Relaxed structures from a DFT study of interstitial Cu at the Lomer edge dislocation in Si (Fd-3m)

They can include metastable forms and reference structures, such as a clean host or a free molecule. Learned potentials proposed many of the starting structures, and made any amorphous part.

The defect in the dipole's cell (CuSi560, net moment 1 μB), relaxed in r2SCAN:
561
Lattice="19.118 -19.3038 -1.9265 19.1181 19.3038 1.9234 0 0 15.3992" pbc="T T T"
Si 19.205 -17.222 -0.01
Si 17.396 -15.815 -0.005
Si 21.217 -15.842 -0.006
Si 15.888 -11.666 -0.001
Si 19.625 -11.721 -0.004
Si 23.462 -11.72 -0.003
Si 12.122 -11.547 0
Si 25.441 -10.36 -0.004
Si 10.189 -10.282 0.001
Si 14.043 -10.28 -0.001
Si 17.777 -10.305 -0.001
Si 21.546 -10.329 -0.004
Si 8.265 -6.461 0
Si 12.106 -6.459 0
Si 15.817 -6.297 0
Si 19.522 -6.181 -0.001
Si 23.388 -6.154 -0.002
Si 27.34 -6.029 -0.003
Si 31.267 -6.027 -0.002
Si 10.185 -5.226 0
Si 6.481 -5.011 0
Si 13.889 -5.01 0
Si 17.569 -4.803 -0.001
Si 21.386 -4.794 -0.002
Si 25.28 -4.729 -0.003
Si 33.329 -4.732 -0.004
Si 29.302 -4.569 -0.005
Si 8.994 -1.232 0
Si 11.376 -1.233 0
Si 5.401 -0.753 0
Si 14.969 -0.753 -0.001
Si 1.532 -0.694 0
Si 18.842 -0.698 -0.001
Si 22.716 -0.656 -0.001
Si 35.901 -0.652 -0.002
Si 26.659 -0.535 -0.003
Si 31.957 -0.536 -0.001
Si 18.867 -18.555 1.914
Si 17.586 -14.458 1.919
Si 21.394 -14.477 1.922
Si 19.534 -13.085 1.921
Si 23.393 -13.12 1.922
Si 15.824 -12.978 1.924
Si 10.187 -9.001 1.925
Si 14.042 -8.997 1.924
Si 17.775 -8.97 1.924
Si 21.543 -8.941 1.922
Si 25.437 -8.928 1.92
Si 29.301 -8.922 1.92
Si 8.254 -7.736 1.925
Si 12.117 -7.734 1.925
Si 15.885 -7.61 1.924
Si 23.46 -7.558 1.921
Si 19.618 -7.548 1.923
Si 27.361 -7.482 1.917
Si 10.184 -3.98 1.925
Si 6.573 -3.71 1.925
Si 13.796 -3.71 1.924
Si 17.38 -3.447 1.924
Si 21.206 -3.424 1.923
Si 25.153 -3.331 1.922
Si 33.46 -3.334 1.921
Si 29.298 -3.111 1.92
Si 8.495 -2.465 1.924
Si 11.873 -2.466 1.925
Si 4.976 -2.086 1.925
Si 15.393 -2.086 1.924
Si 19.189 -2.041 1.924
Si 23.047 -2.009 1.923
Si 35.564 -2.001 1.923
Si 27.049 -1.887 1.921
Si 31.558 -1.901 1.917
Si 7.931 1.907 1.924
Si 12.441 1.906 1.925
Si 3.932 2.037 1.924
Si 16.444 2.032 1.924
Si 20.303 2.066 1.924
Si 24.1 2.11 1.923
Si 34.529 2.12 1.906
Si 27.623 2.485 1.925
Si 31.004 2.483 1.922
Si 10.186 3.12 1.924
Si 6.038 3.356 1.924
Si 14.337 3.352 1.925
Si 18.285 3.448 1.924
Si 22.113 3.472 1.924
Si 25.7 3.731 1.925
Si 32.923 3.733 1.923
Si 29.314 3.999 1.925
Si 8.249 7.492 1.923
Si 12.123 7.492 1.924
Si 16.03 7.58 1.925
Si 19.873 7.574 1.924
Si 23.607 7.634 1.923
Si 27.376 7.756 1.924
Si 10.185 8.934 1.923
Si 14.049 8.943 1.924
Si 17.948 8.967 1.925
Si 21.717 8.996 1.924
Si 25.452 9.02 1.924
Si 23.672 13.006 1.923
Si 16.103 13.146 1.924
Si 19.967 13.121 1.924
Si 18.102 14.509 1.924
Si 21.919 14.5 1.924
Si 19.207 -17.223 3.849
Si 17.412 -15.798 3.85
Si 21.218 -15.842 3.849
Si 15.889 -11.666 3.849
Si 19.625 -11.722 3.849
Si 23.462 -11.719 3.848
Si 12.122 -11.546 3.849
Si 25.441 -10.359 3.847
Si 10.189 -10.282 3.85
Si 14.044 -10.28 3.849
Si 17.777 -10.305 3.849
Si 21.546 -10.329 3.848
Si 12.105 -6.459 3.849
Si 15.816 -6.297 3.849
Si 19.519 -6.182 3.848
Si 23.383 -6.157 3.847
Si 27.326 -6.04 3.841
Si 31.257 -6.033 3.844
Si 10.184 -5.226 3.85
Si 6.48 -5.011 3.85
Si 13.888 -5.011 3.849
Si 17.568 -4.803 3.849
Si 21.383 -4.795 3.848
Si 25.273 -4.732 3.845
Si 33.315 -4.738 3.837
Si 29.281 -4.588 3.832
Si 8.994 -1.233 3.849
Si 11.376 -1.233 3.85
Si 14.968 -0.753 3.849
Si 1.539 -0.692 3.848
Si 18.841 -0.698 3.849
Si 22.714 -0.656 3.848
Si 35.946 -0.627 3.828
Si 26.656 -0.535 3.844
Si 7.538 0.557 3.85
Si 12.833 0.556 3.849
Si 16.777 0.679 3.849
Si 20.65 0.722 3.848
Si 24.523 0.777 3.848
Si 10.187 4.582 3.849
Si 6.164 4.753 3.849
Si 14.212 4.75 3.85
Si 18.106 4.818 3.849
Si 21.924 4.828 3.849
Si 25.605 5.034 3.848
Si 33.018 5.033 3.849
Si 29.312 5.246 3.849
Si 8.226 6.046 3.849
Si 12.149 6.044 3.849
Si 16.103 6.177 3.849
Si 19.971 6.206 3.849
Si 23.676 6.321 3.848
Si 27.39 6.481 3.849
Si 31.233 6.481 3.849
Si 21.715 10.332 3.849
Si 25.449 10.305 3.849
Si 14.047 10.377 3.848
Si 17.946 10.358 3.85
Si 16.025 11.743 3.848
Si 23.605 11.693 3.849
Si 12.118 11.825 3.846
Si 19.869 11.753 3.849
Si 18.282 15.882 3.848
Si 22.106 15.857 3.849
Si 20.299 17.267 3.849
Si 8.263 -6.46 3.85
Si 5.403 -0.753 3.85
Si 31.921 -0.56 3.85
Si 3.6 0.684 3.85
Si 34.117 0.789 3.851
Si 28.12 1.251 3.851
Si 30.504 1.259 3.85
Si 18.868 -18.554 5.785
Si 17.587 -14.458 5.781
Si 21.395 -14.476 5.776
Si 19.534 -13.084 5.777
Si 23.393 -13.119 5.774
Si 15.824 -12.977 5.775
Si 10.187 -9.001 5.774
Si 14.042 -8.997 5.774
Si 17.775 -8.97 5.774
Si 21.543 -8.941 5.774
Si 25.438 -8.926 5.773
Si 29.302 -8.92 5.772
Si 8.254 -7.736 5.775
Si 12.117 -7.734 5.774
Si 15.885 -7.61 5.774
Si 23.461 -7.557 5.773
Si 19.619 -7.548 5.774
Si 27.363 -7.479 5.773
Si 10.182 -3.98 5.775
Si 6.57 -3.709 5.775
Si 13.794 -3.71 5.774
Si 17.376 -3.447 5.774
Si 21.199 -3.426 5.773
Si 33.401 -3.362 5.771
Si 25.13 -3.339 5.773
Si 29.199 -3.165 5.772
Si 8.493 -2.465 5.774
Si 11.872 -2.467 5.775
Si 4.973 -2.085 5.775
Si 15.39 -2.086 5.774
Si 19.185 -2.041 5.774
Si 23.036 -2.01 5.773
Si 31.42 -1.965 5.774
Si 35.613 -1.966 5.772
Si 27.012 -1.888 5.772
Cu 33.508 -0.78 5.777
Si 7.932 1.907 5.775
Si 12.442 1.906 5.775
Si 3.934 2.037 5.775
Si 16.444 2.032 5.774
Si 20.303 2.066 5.774
Si 24.102 2.11 5.773
Si 34.557 2.129 5.772
Si 27.623 2.488 5.773
Si 31.012 2.485 5.773
Si 10.187 3.121 5.774
Si 6.039 3.356 5.775
Si 14.337 3.352 5.775
Si 18.285 3.448 5.774
Si 22.114 3.471 5.774
Si 25.7 3.733 5.773
Si 32.935 3.73 5.773
Si 29.318 3.998 5.773
Si 8.25 7.493 5.774
Si 12.123 7.492 5.774
Si 16.03 7.58 5.774
Si 19.873 7.574 5.774
Si 23.607 7.634 5.773
Si 27.376 7.757 5.773
Si 10.185 8.935 5.774
Si 14.048 8.943 5.774
Si 17.947 8.967 5.774
Si 21.717 8.995 5.774
Si 25.451 9.02 5.773
Si 23.669 13.007 5.774
Si 16.094 13.144 5.775
Si 19.964 13.12 5.774
Si 18.093 14.502 5.766
Si 21.915 14.501 5.774
Si 19.207 -17.22 7.709
Si 17.398 -15.813 7.704
Si 21.218 -15.84 7.704
Si 15.888 -11.666 7.7
Si 19.626 -11.72 7.702
Si 23.463 -11.719 7.699
Si 12.122 -11.547 7.699
Si 25.442 -10.358 7.699
Si 10.189 -10.282 7.699
Si 14.044 -10.28 7.7
Si 17.777 -10.305 7.7
Si 21.547 -10.328 7.7
Si 8.263 -6.461 7.7
Si 12.105 -6.459 7.699
Si 15.816 -6.297 7.699
Si 19.519 -6.182 7.699
Si 23.384 -6.156 7.699
Si 27.326 -6.04 7.704
Si 31.257 -6.032 7.7
Si 10.184 -5.226 7.699
Si 6.48 -5.011 7.7
Si 13.888 -5.011 7.699
Si 17.568 -4.803 7.699
Si 21.383 -4.794 7.699
Si 25.273 -4.731 7.7
Si 33.316 -4.736 7.706
Si 29.282 -4.588 7.712
Si 8.994 -1.233 7.699
Si 11.376 -1.233 7.7
Si 5.403 -0.753 7.7
Si 14.968 -0.753 7.699
Si 1.539 -0.691 7.702
Si 18.841 -0.698 7.699
Si 22.714 -0.656 7.699
Si 31.92 -0.559 7.696
Si 35.947 -0.625 7.716
Si 26.655 -0.535 7.701
Si 7.538 0.557 7.7
Si 12.833 0.556 7.699
Si 3.599 0.684 7.701
Si 16.777 0.679 7.699
Si 20.65 0.722 7.699
Si 24.523 0.777 7.699
Si 34.116 0.789 7.694
Si 28.12 1.25 7.694
Si 30.504 1.259 7.695
Si 10.187 4.582 7.699
Si 14.212 4.75 7.699
Si 6.164 4.754 7.7
Si 18.106 4.818 7.699
Si 21.924 4.827 7.699
Si 25.605 5.034 7.698
Si 33.019 5.033 7.697
Si 29.312 5.246 7.697
Si 8.226 6.046 7.7
Si 12.149 6.044 7.699
Si 16.103 6.177 7.699
Si 19.971 6.206 7.699
Si 23.676 6.321 7.698
Si 27.39 6.481 7.697
Si 31.233 6.481 7.697
Si 21.715 10.332 7.698
Si 25.449 10.305 7.698
Si 14.047 10.377 7.699
Si 17.946 10.358 7.699
Si 16.025 11.743 7.699
Si 23.604 11.693 7.698
Si 12.119 11.828 7.699
Si 19.869 11.753 7.699
Si 18.284 15.858 7.699
Si 22.1 15.859 7.699
Si 20.293 17.275 7.699
Si 18.843 -18.575 9.623
Si 17.582 -14.463 9.628
Si 21.395 -14.475 9.628
Si 19.531 -13.086 9.628
Si 23.393 -13.118 9.625
Si 15.823 -12.979 9.625
Si 10.187 -9.001 9.624
Si 14.041 -8.996 9.624
Si 17.775 -8.969 9.625
Si 21.544 -8.939 9.624
Si 25.438 -8.927 9.626
Si 29.302 -8.921 9.624
Si 8.254 -7.736 9.624
Si 12.117 -7.734 9.624
Si 15.885 -7.609 9.624
Si 23.462 -7.556 9.624
Si 19.619 -7.548 9.624
Si 27.362 -7.481 9.628
Si 10.184 -3.98 9.624
Si 6.573 -3.71 9.625
Si 13.796 -3.71 9.624
Si 17.38 -3.447 9.624
Si 21.206 -3.424 9.623
Si 25.153 -3.331 9.624
Si 33.46 -3.333 9.623
Si 29.299 -3.111 9.624
Si 8.495 -2.466 9.624
Si 11.873 -2.466 9.625
Si 4.976 -2.086 9.625
Si 15.393 -2.086 9.624
Si 19.189 -2.041 9.624
Si 23.047 -2.009 9.624
Si 35.565 -2 9.62
Si 27.049 -1.887 9.624
Si 31.558 -1.901 9.628
Si 7.932 1.907 9.625
Si 12.441 1.906 9.624
Si 3.933 2.038 9.626
Si 16.444 2.032 9.624
Si 20.303 2.066 9.624
Si 24.1 2.11 9.624
Si 34.532 2.121 9.637
Si 27.623 2.485 9.62
Si 31.005 2.484 9.624
Si 10.186 3.121 9.625
Si 6.038 3.356 9.625
Si 14.337 3.352 9.624
Si 18.285 3.448 9.624
Si 22.113 3.471 9.624
Si 25.7 3.73 9.622
Si 32.925 3.733 9.623
Si 29.314 3.999 9.621
Si 8.25 7.493 9.625
Si 12.123 7.492 9.624
Si 16.03 7.58 9.624
Si 19.873 7.574 9.624
Si 23.607 7.634 9.623
Si 27.376 7.756 9.622
Si 10.186 8.935 9.625
Si 14.048 8.943 9.624
Si 17.948 8.967 9.624
Si 21.717 8.995 9.623
Si 25.452 9.02 9.623
Si 23.669 13.007 9.623
Si 16.094 13.145 9.623
Si 19.964 13.12 9.624
Si 18.094 14.503 9.632
Si 21.915 14.501 9.624
Si 19.195 -17.233 11.549
Si 17.387 -15.825 11.549
Si 21.211 -15.849 11.548
Si 15.888 -11.666 11.549
Si 19.627 -11.718 11.549
Si 23.464 -11.717 11.549
Si 12.121 -11.546 11.549
Si 25.442 -10.358 11.55
Si 10.188 -10.281 11.549
Si 14.043 -10.28 11.549
Si 17.777 -10.304 11.549
Si 21.548 -10.327 11.549
Si 8.265 -6.461 11.55
Si 12.106 -6.459 11.549
Si 15.817 -6.297 11.549
Si 19.522 -6.181 11.548
Si 23.389 -6.153 11.548
Si 27.34 -6.028 11.549
Si 31.267 -6.026 11.547
Si 10.185 -5.226 11.549
Si 6.482 -5.012 11.55
Si 13.889 -5.01 11.549
Si 17.569 -4.803 11.548
Si 21.387 -4.794 11.548
Si 25.281 -4.728 11.548
Si 33.329 -4.731 11.548
Si 29.302 -4.568 11.549
Si 8.994 -1.233 11.549
Si 11.376 -1.233 11.55
Si 5.401 -0.753 11.55
Si 14.969 -0.753 11.549
Si 18.842 -0.698 11.549
Si 22.716 -0.656 11.549
Si 35.901 -0.651 11.546
Si 26.659 -0.534 11.548
Si 31.958 -0.535 11.546
Si 7.537 0.556 11.55
Si 12.834 0.556 11.549
Si 16.777 0.679 11.549
Si 20.651 0.722 11.548
Si 24.525 0.776 11.548
Si 34.09 0.775 11.55
Si 28.119 1.253 11.546
Si 30.5 1.252 11.546
Si 10.187 4.582 11.55
Si 14.212 4.75 11.549
Si 18.106 4.818 11.549
Si 21.923 4.828 11.549
Si 25.605 5.032 11.547
Si 33.015 5.035 11.548
Si 29.311 5.245 11.547
Si 8.226 6.046 11.55
Si 12.149 6.044 11.549
Si 16.103 6.178 11.549
Si 19.971 6.206 11.549
Si 23.677 6.32 11.548
Si 27.389 6.48 11.547
Si 31.23 6.482 11.547
Si 21.716 10.331 11.548
Si 25.449 10.304 11.548
Si 14.047 10.378 11.549
Si 17.946 10.358 11.548
Si 16.025 11.744 11.549
Si 23.605 11.693 11.548
Si 19.869 11.753 11.549
Si 18.282 15.882 11.55
Si 22.106 15.857 11.549
Si 20.299 17.267 11.548
Si 1.532 -0.694 11.55
Si 3.596 0.682 11.55
Si 6.164 4.754 11.55
Si 12.118 11.827 11.551
Si 18.843 -18.575 13.474
Si 17.581 -14.464 13.47
Si 21.393 -14.476 13.469
Si 19.53 -13.087 13.47
Si 23.392 -13.12 13.471
Si 15.822 -12.979 13.473
Si 10.187 -9.001 13.475
Si 14.042 -8.996 13.474
Si 17.775 -8.969 13.474
Si 21.546 -8.938 13.473
Si 25.441 -8.923 13.473
Si 29.305 -8.918 13.472
Si 8.255 -7.736 13.475
Si 12.118 -7.734 13.474
Si 15.885 -7.609 13.474
Si 23.463 -7.555 13.473
Si 19.62 -7.548 13.473
Si 27.367 -7.476 13.472
Si 10.184 -3.98 13.474
Si 6.574 -3.71 13.474
Si 13.796 -3.709 13.474
Si 17.38 -3.447 13.473
Si 21.208 -3.423 13.473
Si 25.155 -3.33 13.473
Si 33.458 -3.332 13.472
Si 29.305 -3.103 13.472
Si 8.496 -2.466 13.474
Si 11.874 -2.466 13.475
Si 4.977 -2.087 13.475
Si 15.393 -2.086 13.473
Si 19.19 -2.041 13.473
Si 23.049 -2.009 13.473
Si 35.561 -2.006 13.471
Si 27.051 -1.885 13.472
Si 31.562 -1.886 13.472
Si 7.931 1.906 13.474
Si 12.441 1.906 13.474
Si 3.931 2.036 13.475
Si 16.444 2.032 13.474
Si 20.303 2.066 13.473
Si 24.101 2.11 13.473
Si 34.519 2.112 13.472
Si 27.621 2.487 13.472
Si 31.001 2.485 13.472
Si 10.186 3.12 13.474
Si 6.037 3.355 13.474
Si 14.337 3.352 13.474
Si 18.285 3.448 13.474
Si 22.113 3.471 13.474
Si 25.698 3.732 13.473
Si 32.921 3.733 13.472
Si 29.312 4 13.473
Si 8.25 7.493 13.475
Si 12.123 7.492 13.475
Si 16.03 7.58 13.474
Si 19.873 7.574 13.473
Si 23.608 7.633 13.473
Si 27.376 7.756 13.473
Si 10.186 8.934 13.475
Si 14.049 8.943 13.474
Si 17.948 8.967 13.474
Si 21.718 8.995 13.473
Si 25.452 9.02 13.473
Si 23.672 13.005 13.473
Si 16.103 13.147 13.474
Si 19.967 13.121 13.474
Si 18.102 14.509 13.473
Si 21.919 14.5 13.473
Si 7.536 0.556 15.399
Si 12.834 0.556 15.399
Si 3.595 0.682 15.399
Si 16.777 0.679 15.398
Si 20.651 0.722 15.398
Si 24.525 0.776 15.398
Si 34.089 0.774 15.393
Si 28.118 1.253 15.398
Si 30.5 1.252 15.398
Si 10.187 4.581 15.399
Si 14.212 4.75 15.399
Si 6.163 4.753 15.398
Si 18.106 4.819 15.399
Si 21.923 4.828 15.398
Si 25.605 5.032 15.398
Si 33.014 5.035 15.397
Si 29.311 5.246 15.398
Si 8.225 6.045 15.399
Si 12.149 6.044 15.399
Si 16.103 6.178 15.399
Si 19.97 6.207 15.398
Si 23.677 6.32 15.398
Si 27.389 6.48 15.398
Si 31.23 6.483 15.397
Si 21.716 10.332 15.398
Si 25.45 10.304 15.398
Si 14.05 10.379 15.399
Si 17.948 10.358 15.399
Si 16.029 11.744 15.399
Si 23.606 11.692 15.398
Si 12.123 11.83 15.398
Si 19.871 11.753 15.398
Si 18.282 15.881 15.398
Si 22.107 15.857 15.398
Si 20.299 17.266 15.398
